Relaxed point defects in Mg3CdSe4 (P-43m)

Each is one defect in a periodic cell, named by the atoms that it adds and removes. Nearby atoms may have rearranged, and its site needn't be the most stable one. Unless it was free, the lattice is the bulk crystal's, which may come from another functional.

Tl in place of one Mg atom (Cd6Mg17Se24Tl, charge +1), loosely relaxed in r2SCAN+rVV10:
48
Lattice="-5.9701 -5.9701 5.9701 -5.9701 5.9701 5.9701 -5.9701 0 -11.9401" pbc="T T T"
Se -7.53 1.468 -7.436
Mg -8.926 -2.951 -5.999
Cd -5.915 -0.052 -5.919
Mg -8.98 3.023 -5.937
Se -10.375 -4.507 -4.505
Se -7.501 -1.542 -4.428
Se -10.412 1.525 -4.441
Se -13.464 4.431 -4.439
Tl -11.937 -2.984 -2.988
Mg -8.916 0.034 -3.009
Mg -2.984 -0.004 -2.986
Mg -11.939 2.98 -2.985
Mg -5.965 2.986 -2.97
Se -7.495 -4.438 -1.528
Se -10.373 -1.472 -1.467
Se -4.435 -1.521 -1.524
Se -13.464 1.523 -1.528
Se -7.492 1.532 -1.52
Se -10.412 4.428 -1.53
Mg -8.918 -3.021 0.037
Cd -5.964 -0.005 -0.004
Mg -8.946 2.984 0.005
Cd -11.969 0.052 0.059
Se -10.414 -4.437 1.537
Se -13.462 -1.529 1.536
Se -7.494 -1.519 1.528
Se -10.4 1.541 1.54
Se -4.442 1.531 1.531
Se -7.501 4.452 1.523
Mg -3.011 -0.026 2.943
Mg -5.972 -2.985 2.971
Mg -14.895 -0.028 3.031
Mg -8.953 -0.003 2.986
Mg -11.925 2.987 3.003
Mg -5.984 2.987 2.966
Se -7.494 -4.438 4.433
Se -10.41 -1.521 4.443
Se -4.442 -1.532 4.436
Se -7.507 1.543 4.432
Se -4.434 4.426 4.426
Mg -8.988 -3.022 5.936
Cd -5.932 0.054 5.907
Cd -6.022 5.916 5.915
Cd -11.939 -0.004 5.972
Mg -8.962 2.985 5.968
Se -7.53 -1.469 7.435
Se -10.415 1.531 7.492
Mg -8.989 0.033 8.979

Tl in place of one Mg atom (Cd12Mg35Se48Tl, charge -1), relaxed in r2SCAN+rVV10:
96
Lattice="5.9701 11.9401 5.9701 5.9701 5.9701 -11.9401 -5.9701 11.9401 -5.9701" pbc="T T T"
Mg 0.004 14.939 -14.928
Se 1.528 16.388 -13.463
Se 4.435 19.428 -13.467
Cd 0.03 11.953 -11.957
Mg 2.975 14.929 -11.943
Cd -0.027 17.865 -11.91
Cd 5.964 17.909 -11.942
Mg 3.046 20.904 -11.878
Cd 5.951 23.893 -11.935
Se 4.14 10.676 -10.678
Se 1.472 13.546 -10.422
Se -1.566 16.357 -10.355
Se 4.446 16.372 -10.408
Se 1.53 19.424 -10.417
Se 4.493 22.361 -10.353
Mg 0.025 8.946 -8.97
Mg -2.949 11.936 -8.971
Mg 2.913 12.009 -8.974
Mg 5.97 14.906 -8.957
Mg 2.978 17.9 -8.964
Mg 5.974 20.859 -8.96
Mg 2.992 23.896 -8.954
Tl 5.949 9.031 -8.925
Mg -0.01 14.958 -8.94
Se 7.453 22.354 -7.563
Se 1.541 10.406 -7.505
Se -1.48 13.456 -7.537
Se 4.431 13.469 -7.494
Se 1.535 16.388 -7.489
Se 7.498 16.363 -7.503
Se 4.442 19.414 -7.507
Se 10.41 19.417 -7.499
Se 1.528 22.351 -7.513
Se 4.442 25.427 -7.493
Se 4.172 7.249 -7.284
Se 7.815 10.694 -7.234
Mg 2.979 2.985 -5.953
Cd 0.009 5.973 -5.95
Cd 0.006 11.93 -5.984
Mg -2.938 14.897 -6.006
Mg 2.979 14.918 -5.969
Mg 8.968 14.916 -5.968
Cd -0.01 17.914 -5.976
Cd 5.974 17.894 -5.967
Mg 3.005 20.9 -5.993
Mg 8.897 20.897 -6.038
Mg 2.926 8.924 -5.925
Cd 5.99 11.986 -5.936
Se -4.219 13.256 -4.636
Se -1.474 10.365 -4.47
Se 4.434 10.416 -4.461
Se 10.414 16.38 -4.454
Se 1.557 19.428 -4.475
Se 7.507 19.415 -4.454
Se 4.471 22.345 -4.467
Se 1.487 7.484 -4.372
Se 1.518 13.471 -4.438
Se 7.503 13.528 -4.385
Se -1.528 16.389 -4.448
Se 4.427 16.375 -4.443
Mg 0 2.979 -2.961
Mg -2.988 5.98 -2.989
Mg 2.969 5.965 -2.962
Mg -0.001 8.964 -2.967
Mg 5.969 8.958 -3.015
Mg -2.933 11.874 -3.006
Mg 2.974 11.926 -3.002
Mg -0.017 14.926 -2.979
Mg 5.918 14.909 -2.965
Mg 8.885 17.819 -2.973
Mg 2.983 17.906 -2.982
Mg -2.904 17.991 -2.976
Mg 0.057 20.917 -3.037
Se -1.556 7.551 -1.567
Se 1.58 22.323 -1.587
Se 1.526 4.436 -1.505
Se 4.444 7.513 -1.539
Se 1.532 10.416 -1.523
Se 4.4 13.448 -1.52
Se 7.422 16.315 -1.497
Se 1.52 16.383 -1.522
Se 4.46 19.426 -1.544
Se -1.444 19.526 -1.541
Cd -0.018 6.013 -0.04
Mg 2.987 8.959 -0.004
Cd 5.98 11.952 -0.011
Mg 2.976 14.929 0.013
Mg 3.002 20.888 -0.019
Cd 0.03 23.833 -0.038
Se 1.538 7.502 1.517
Se 4.454 10.412 1.509
Se 1.54 13.443 1.532
Se 7.497 13.46 1.542
Se 4.44 16.373 1.542
Se 1.535 19.452 1.519
Mg 2.999 11.919 2.989

Tl in place of one Mg atom (Cd12Mg35Se48Tl, atomic moments summing to 0.7 μB), relaxed in r2SCAN+rVV10:
96
Lattice="5.9701 11.9401 5.9701 5.9701 5.9701 -11.9401 -5.9701 11.9401 -5.9701" pbc="T T T"
Mg 0.002 14.934 -14.924
Se 1.533 16.386 -13.464
Se 4.434 19.435 -13.47
Cd -0.001 11.946 -11.946
Mg 2.984 14.923 -11.941
Cd 0.009 17.866 -11.897
Mg 3.031 20.888 -11.894
Se 4.291 10.559 -10.565
Se 1.505 13.498 -10.421
Se -1.542 16.358 -10.382
Se 4.444 16.371 -10.411
Se 1.533 19.431 -10.412
Se 7.5 19.428 -10.408
Se 4.469 22.363 -10.384
Mg 0.009 8.949 -8.958
Tl 5.969 8.954 -8.961
Mg 2.938 11.981 -8.953
Mg 0.004 14.931 -8.952
Mg 5.97 14.909 -8.956
Mg 2.987 17.9 -8.955
Mg 5.971 20.881 -8.955
Mg 2.988 23.887 -8.95
Se 1.542 10.402 -7.501
Se -1.496 13.453 -7.527
Se 4.433 13.464 -7.496
Se 1.531 16.379 -7.497
Se 7.496 16.368 -7.5
Se 4.44 19.429 -7.503
Se 10.406 19.427 -7.499
Se 1.53 22.35 -7.503
Se 7.473 22.359 -7.526
Se 4.438 25.423 -7.498
Se 4.293 7.35 -7.354
Se 7.648 10.56 -7.349
Mg 2.978 2.981 -5.96
Cd -0.007 5.966 -5.961
Mg -2.974 8.951 -5.976
Cd 0.007 11.935 -5.975
Mg -2.938 14.92 -6.015
Mg 2.979 14.922 -5.966
Mg 8.958 14.92 -5.966
Cd 0.001 17.909 -5.977
Cd 5.967 17.901 -5.972
Mg 2.992 20.894 -5.976
Mg 8.909 20.884 -6.016
Mg 2.94 8.951 -5.923
Cd 5.957 11.982 -5.925
Se -4.291 13.316 -4.589
Se -1.493 10.384 -4.455
Se 1.54 19.427 -4.457
Se 1.507 7.479 -4.407
Se 4.437 10.411 -4.444
Se 1.524 13.467 -4.438
Se 7.499 13.5 -4.406
Se -1.533 16.378 -4.446
Se 4.436 16.376 -4.443
Se 10.411 16.385 -4.445
Se 7.507 19.429 -4.442
Se 4.454 22.346 -4.45
Mg -0.002 2.979 -2.976
Mg 2.982 5.96 -2.978
Mg 0.008 8.954 -2.979
Mg 5.973 8.954 -2.993
Mg -2.937 11.888 -2.983
Mg 2.977 11.934 -2.984
Mg -0.006 14.925 -2.983
Mg 5.94 14.919 -2.968
Mg 2.986 17.906 -2.983
Mg 8.906 17.855 -2.985
Mg -2.935 17.953 -2.99
Mg 0.021 20.895 -3.014
Mg 2.998 23.872 -2.994
Se -1.542 7.526 -1.554
Se 1.551 22.323 -1.563
Se 1.528 4.435 -1.519
Se 4.442 7.497 -1.538
Se 1.529 10.408 -1.524
Se 4.421 13.457 -1.521
Se 7.461 16.349 -1.509
Se 1.525 16.38 -1.526
Se 4.448 19.433 -1.534
Se -1.493 19.475 -1.531
Cd 0.012 6.012 -0.047
Mg 2.99 8.952 -0.004
Cd 0 11.935 0.002
Cd 5.973 11.941 -0.002
Mg 2.98 14.925 0.008
Cd 0.005 17.919 0.003
Cd -0.006 23.83 -0.049
Se 1.535 7.492 1.523
Se 4.444 10.407 1.521
Se 7.498 13.461 1.538
Se 4.437 16.375 1.539
Se 1.534 19.451 1.529
Mg 2.985 11.926 2.983
Mg 2.981 17.914 2.982
